Relaxed structures: InAs/Al0.625Ga0.375As0.5625Sb0.4375 on InP(001)

Each layer is strained to the substrate's lattice, and an alloy is one quasirandom cell.

A superlattice of the two layers (Al15As36Ga9In24Sb12), relaxed in r2SCAN:
96
Lattice="8.3226 0 0 0 8.3226 0 0 0 36.4783" pbc="T T T"
In 4.133 4.178 0.707
In 4.16 8.307 0.745
In 8.313 0 0.931
In 0.023 4.164 0.892
As 6.188 4.167 2.349
As 2.133 4.169 2.398
As 2.128 8.317 2.399
As 6.183 8.32 2.404
In 6.209 2.098 3.949
In 2.108 2.081 3.962
In 2.104 6.244 3.974
In 6.213 6.227 3.957
As 8.317 2.084 5.498
As 8.316 6.239 5.51
As 4.162 2.085 5.559
As 4.163 6.239 5.564
In 4.162 0.002 7.121
In 8.319 0.004 7.082
In 4.16 4.161 7.127
In 8.321 4.158 7.086
As 2.069 0.001 8.675
As 6.251 0.001 8.676
As 2.069 4.16 8.677
As 6.251 4.16 8.676
In 6.243 2.081 10.246
In 2.077 6.24 10.248
In 6.245 6.242 10.244
In 2.079 2.082 10.25
As 4.164 2.085 11.823
As 8.32 2.086 11.818
As 4.164 6.236 11.818
As 8.32 6.236 11.818
In 0.001 0 13.374
In 4.177 4.162 13.405
In 8.309 4.16 13.394
In 4.161 8.32 13.386
As 2.073 8.32 14.947
As 6.25 8.319 14.949
As 2.074 4.162 14.951
As 6.251 4.162 15
In 2.068 2.08 16.512
In 6.258 2.053 16.545
In 2.063 6.241 16.516
In 6.26 6.267 16.551
As 4.148 2.06 18.093
As 4.145 6.262 18.093
As 0.018 2.057 18.15
As 0.018 6.258 18.155
Al 4.155 4.16 19.38
Al 4.084 0 19.457
Al 0.005 4.157 19.459
Al 0.096 8.319 19.534
As 2.128 8.317 20.942
Sb 2.116 4.163 21.008
Sb 6.202 4.163 21.011
Sb 6.213 8.318 21.003
Ga 2.162 1.957 22.436
Al 2.191 6.377 22.457
Ga 6.139 2.073 22.568
Ga 6.132 6.248 22.584
As 4.109 2.045 23.946
Sb 0.031 2.044 23.976
Sb 0.031 6.279 23.981
As 4.116 6.28 23.996
Al 4.053 4.137 25.292
Ga 4.148 0.031 25.403
Al 0.145 4.161 25.504
Ga 8.32 0.001 25.583
Sb 6.202 4.142 26.848
As 2.125 0.015 26.863
As 6.188 0.017 26.856
As 2.163 4.137 26.875
Al 2.189 6.249 28.182
Ga 6.219 1.974 28.342
Al 2.109 2.063 28.26
Al 6.118 6.358 28.289
As 0.036 2.028 29.67
As 4.13 2.042 29.684
Sb 0.028 6.274 29.696
As 4.116 6.287 29.695
Al 4.156 4.155 30.97
Al 4.054 0.014 31.102
Al 8.322 4.034 31.097
Al 0.132 0.105 31.225
Sb 6.207 0.025 32.623
Sb 2.127 4.149 32.619
Sb 6.189 4.137 32.623
As 2.143 0.031 32.652
Ga 2.193 2.008 34.132
Al 2.179 6.349 34.096
Ga 6.117 2.077 34.218
Ga 6.153 6.248 34.168
Sb 0.014 2.063 35.604
As 4.133 2.063 35.633
Sb 0.016 6.264 35.599
As 4.143 6.262 35.573
